Relaxed crystal structures

Ba15Ni2P2 (Immm), relaxed in r2SCAN:
{"group": "Immm", "cell": {"a": 19.122, "b": 10.937, "c": 9.998}, "sites": [["Ba", "16o", 0.1143, 0.2076, 0.2174], ["Ba", "2b", 0, 0.5, 0.5], ["Ba", "2c", 0.5, 0.5, 0], ["Ba", "2d", 0.5, 0, 0.5], ["Ba", "4e", 0.2641, 0, 0], ["Ba", "4f", 0.2393, 0.5, 0], ["Ni", "4e", 0.066, 0, 0], ["P", "4i", 0, 0, 0.1816]]}

Ca8NiP (R3m), relaxed in r2SCAN:
{"group": "R3m", "cell": {"a": 8.032, "c": 38.754}, "sites": [["Ca", "9b", 0.8262, 0.1738, 0], ["Ca", "9b", 0.1604, 0.8396, 0.0809], ["Ca", "9b", 0.1562, 0.8438, 0.9174], ["Ca", "9b", 0.4986, 0.5014, 0.1633], ["Ca", "3a", 0, 0, 0.3316], ["Ca", "3a", 0, 0, 0.7482], ["Ca", "3a", 0, 0, 0.5828], ["Ca", "3a", 0, 0, 0.1677], ["Ni", "3a", 0, 0, 0.0323], ["Ni", "3a", 0, 0, 0.9689], ["P", "3a", 0, 0, 0.4538], ["P", "3a", 0, 0, 0.87]]}

Lu3Y12Ni2 (I4/mmm), relaxed in r2SCAN:
{"group": "I4/mmm", "cell": {"a": 9.702, "c": 10.667}, "sites": [["Y", "8h", 0.1936, 0.1936, 0], ["Y", "16n", 0, 0.2515, 0.2784], ["Ni", "4e", 0, 0, 0.1361], ["Lu", "2b", 0, 0, 0.5], ["Lu", "4c", 0, 0.5, 0]]}

LuY3 (Pm-3m), relaxed in r2SCAN:
{"group": "Pm-3m", "cell": {"a": 5.048}, "sites": [["Lu", "1a", 0, 0, 0], ["Y", "3c", 0, 0.5, 0.5]]}

Lu3Ni2 (R-3), relaxed in r2SCAN:
{"group": "R-3", "cell": {"a": 8.306, "c": 15.414}, "sites": [["Lu", "3a", 0, 0, 0], ["Lu", "6c", 0, 0, 0.2078], ["Lu", "18f", 0.0965, 0.4117, 0.0732], ["Ni", "18f", 0.9368, 0.6894, 0.1034]]}

Lu6NiIn2 (Immm), no spin, relaxed in r2SCAN:
{"group": "Immm", "cell": {"a": 9.201, "b": 9.423, "c": 10.544}, "sites": [["Lu", "8n", 0.3004, 0.1839, 0], ["Lu", "8m", 0.309, 0, 0.2992], ["Lu", "8l", 0, 0.1955, 0.2484], ["Ni", "4j", 0.5, 0, 0.1155], ["In", "4g", 0, 0.3425, 0], ["In", "2c", 0.5, 0.5, 0], ["In", "2a", 0, 0, 0]]}

Lu13Ni2Al4 (Immm), no spin, relaxed in r2SCAN:
{"group": "Immm", "cell": {"a": 9.769, "b": 9.347, "c": 10.325}, "sites": [["Lu", "8n", 0.3218, 0.2207, 0], ["Lu", "8m", 0.3141, 0, 0.2886], ["Lu", "8l", 0, 0.1802, 0.2239], ["Lu", "2c", 0.5, 0.5, 0], ["Ni", "4j", 0.5, 0, 0.1072], ["Al", "4g", 0, 0.358, 0], ["Al", "4e", 0.1253, 0, 0]]}

Lu6NiIn2 (Immm), relaxed in r2SCAN:
{"group": "Immm", "cell": {"a": 9.199, "b": 9.424, "c": 10.548}, "sites": [["Lu", "8n", 0.3005, 0.1839, 0], ["Lu", "8m", 0.309, 0, 0.2993], ["Lu", "8l", 0, 0.1955, 0.2484], ["Ni", "4j", 0.5, 0, 0.1156], ["In", "4g", 0, 0.3426, 0], ["In", "2c", 0.5, 0.5, 0], ["In", "2a", 0, 0, 0]]}

Lu6NiTl2 (Immm), relaxed in r2SCAN:
{"group": "Immm", "cell": {"a": 9.194, "b": 9.503, "c": 10.536}, "sites": [["Lu", "8n", 0.3025, 0.1819, 0], ["Lu", "8m", 0.3107, 0, 0.3008], ["Lu", "8l", 0, 0.1957, 0.2489], ["Ni", "4j", 0.5, 0, 0.1176], ["Tl", "4g", 0, 0.3396, 0], ["Tl", "2c", 0.5, 0.5, 0], ["Tl", "2a", 0, 0, 0]]}
